Relaxed structures: Sn(100) on Al2O3(100) (β-gallia structure)

The metal film is strained to fit the substrate, and the learned potential PET-MAD placed it. DFT then relaxed the substrate's upper half and the film's two nearest planes, with the rest of the film rigid.

The strained film alone (40 Sn atoms), relaxed in r2SCAN+rVV10:
40
Lattice="-8.7145 0 0 -2.9048 -11.2227 0 0 0 32.8248" pbc="T T F"
Sn -10.409 -11.206 18.501
Sn -5.967 -11.135 18.515
Sn -8.074 -8.963 18.467
Sn -3.613 -8.858 18.474
Sn -5.763 -6.729 18.481
Sn -10.006 -6.634 18.451
Sn -3.434 -4.455 18.485
Sn -7.704 -4.393 18.454
Sn -5.401 -2.173 18.484
Sn -1.126 -2.229 18.469
Sn -9.339 -10.176 21.163
Sn -4.691 -9.898 21.154
Sn -7.025 -7.947 21.167
Sn -2.365 -7.646 21.162
Sn -4.702 -5.696 21.154
Sn -8.745 -5.402 21.154
Sn -2.37 -3.456 21.171
Sn -6.436 -3.161 21.176
Sn -8.773 -1.218 21.164
Sn -4.121 -0.934 21.168
Sn -10.069 -10.884 24.048
Sn -3.969 -9.201 24.048
Sn -7.746 -8.639 24.048
Sn -10.36 -6.956 24.048
Sn -5.422 -6.395 24.048
Sn -8.036 -4.712 24.048
Sn -3.098 -4.15 24.048
Sn -5.712 -2.467 24.048
Sn -0.774 -1.906 24.048
Sn -3.389 -0.222 24.048
Sn -9.489 -10.323 26.982
Sn -4.55 -9.762 26.982
Sn -7.165 -8.078 26.982
Sn -2.227 -7.517 26.982
Sn -4.841 -5.834 26.982
Sn -8.617 -5.273 26.982
Sn -2.517 -3.589 26.982
Sn -6.293 -3.028 26.982
Sn -8.908 -1.345 26.982
Sn -3.969 -0.784 26.982

The substrate's slab alone (48 Al and 72 O atoms), relaxed in r2SCAN+rVV10:
120
Lattice="-8.7145 0 0 -2.9048 -11.2227 0 0 0 32.8248" pbc="T T F"
O -8.714 -10.984 5.529
O -5.81 -10.984 5.529
O -2.905 -10.984 5.529
O -8.714 -8.537 5.5
O -5.81 -8.537 5.5
O -2.905 -8.537 5.5
O -8.715 -5.373 5.529
O -5.81 -5.373 5.529
O -2.905 -5.373 5.529
O -8.714 -2.925 5.5
O -5.81 -2.925 5.5
O -2.905 -2.925 5.5
Al -10.167 -9.756 5.748
Al -7.262 -9.756 5.748
Al -4.357 -9.756 5.748
Al -7.262 -4.144 5.748
Al -4.357 -4.144 5.748
Al -1.452 -4.144 5.748
Al -8.715 -6.962 6.349
Al -5.81 -6.962 6.349
Al -2.905 -6.962 6.349
Al -8.715 -1.35 6.349
Al -5.81 -1.35 6.349
Al -2.905 -1.35 6.349
O -10.167 -6.982 7.364
O -7.262 -6.982 7.364
O -4.357 -6.982 7.364
O -7.262 -1.371 7.364
O -4.357 -1.371 7.364
O -1.453 -1.371 7.364
O -10.167 -9.726 7.563
O -7.262 -9.726 7.563
O -4.357 -9.726 7.563
O -7.262 -4.115 7.563
O -4.357 -4.115 7.563
O -1.453 -4.115 7.563
Al -8.715 -9.764 8.522
Al -5.81 -9.764 8.522
Al -2.905 -9.764 8.522
Al -8.715 -4.153 8.522
Al -5.81 -4.153 8.522
Al -2.905 -4.153 8.522
Al -10.167 -6.885 9.262
Al -7.262 -6.885 9.262
Al -4.357 -6.885 9.262
O -8.714 -5.707 9.298
O -5.81 -5.707 9.298
O -2.905 -5.707 9.298
Al -7.262 -1.273 9.262
Al -4.357 -1.273 9.262
Al -1.452 -1.273 9.262
O -8.714 -0.096 9.298
O -5.81 -0.096 9.298
O -2.905 -0.096 9.298
O -8.714 -8.24 9.437
O -5.81 -8.24 9.437
O -2.905 -8.24 9.437
O -8.714 -2.629 9.437
O -5.81 -2.629 9.437
O -2.905 -2.629 9.437
O -10.167 -7.058 11.191
O -7.262 -7.058 11.191
O -4.357 -7.058 11.191
O -7.262 -1.447 11.191
O -4.357 -1.447 11.191
O -1.453 -1.447 11.191
O -10.167 -9.569 11.305
O -7.263 -9.569 11.305
O -4.358 -9.569 11.305
O -7.263 -3.957 11.305
O -4.358 -3.957 11.305
O -1.453 -3.957 11.305
Al -8.715 -8.399 11.384
Al -5.81 -8.399 11.384
Al -2.905 -8.399 11.384
Al -8.715 -2.787 11.384
Al -5.81 -2.787 11.384
Al -2.905 -2.787 11.384
Al -10.166 -11.128 12.082
Al -7.262 -11.128 12.082
Al -4.357 -11.128 12.082
Al -7.262 -5.516 12.082
Al -4.357 -5.516 12.082
Al -1.452 -5.516 12.082
O -8.714 -11.165 13.048
O -5.809 -11.165 13.048
O -2.904 -11.165 13.048
O -8.714 -5.554 13.048
O -5.809 -5.554 13.048
O -2.904 -5.554 13.048
O -8.715 -8.307 13.268
O -5.81 -8.307 13.268
O -2.905 -8.307 13.268
O -8.715 -2.696 13.268
O -5.81 -2.696 13.268
O -2.905 -2.696 13.268
Al -10.167 -8.325 14.28
Al -7.263 -8.325 14.28
Al -4.358 -8.325 14.28
Al -7.263 -2.714 14.28
Al -4.358 -2.714 14.28
Al -1.453 -2.714 14.28
Al -8.715 -11.141 14.865
Al -5.81 -11.141 14.865
Al -2.905 -11.141 14.865
Al -8.715 -5.53 14.865
Al -5.81 -5.53 14.865
Al -2.905 -5.53 14.865
O -10.167 -9.915 15.093
O -7.262 -9.915 15.093
O -4.357 -9.915 15.093
O -10.167 -6.748 15.118
O -7.262 -6.748 15.118
O -4.357 -6.748 15.118
O -7.262 -4.304 15.093
O -4.357 -4.304 15.093
O -1.453 -4.304 15.093
O -7.262 -1.137 15.118
O -4.357 -1.137 15.118
O -1.452 -1.137 15.118

The strained film alone (40 Sn atoms), relaxed in r2SCAN+rVV10:
40
Lattice="-8.7145 0 0 -2.9048 -11.2227 0 0 0 32.8248" pbc="T T F"
Sn -10.446 -11.201 17.742
Sn -5.994 -11.12 17.74
Sn -8.122 -8.957 17.742
Sn -3.67 -8.876 17.74
Sn -5.798 -6.712 17.742
Sn -10.06 -6.631 17.74
Sn -3.475 -4.468 17.742
Sn -7.737 -4.387 17.74
Sn -1.151 -2.223 17.742
Sn -5.413 -2.142 17.74
Sn -9.384 -10.178 20.41
Sn -4.735 -9.903 20.408
Sn -7.06 -7.934 20.41
Sn -2.411 -7.659 20.408
Sn -4.737 -5.689 20.41
Sn -8.801 -5.414 20.408
Sn -2.413 -3.445 20.41
Sn -6.477 -3.17 20.408
Sn -8.803 -1.2 20.41
Sn -4.154 -0.925 20.408
Sn -10.111 -10.884 23.27
Sn -4.011 -9.2 23.27
Sn -7.787 -8.639 23.27
Sn -10.401 -6.956 23.27
Sn -5.463 -6.395 23.27
Sn -8.077 -4.711 23.27
Sn -3.139 -4.15 23.27
Sn -5.754 -2.467 23.27
Sn -0.815 -1.905 23.27
Sn -3.43 -0.222 23.27
Sn -9.53 -10.322 26.203
Sn -4.592 -9.761 26.203
Sn -7.206 -8.078 26.203
Sn -2.268 -7.517 26.203
Sn -4.882 -5.833 26.203
Sn -8.658 -5.272 26.203
Sn -2.558 -3.589 26.203
Sn -6.334 -3.028 26.203
Sn -8.949 -1.344 26.203
Sn -4.011 -0.783 26.203
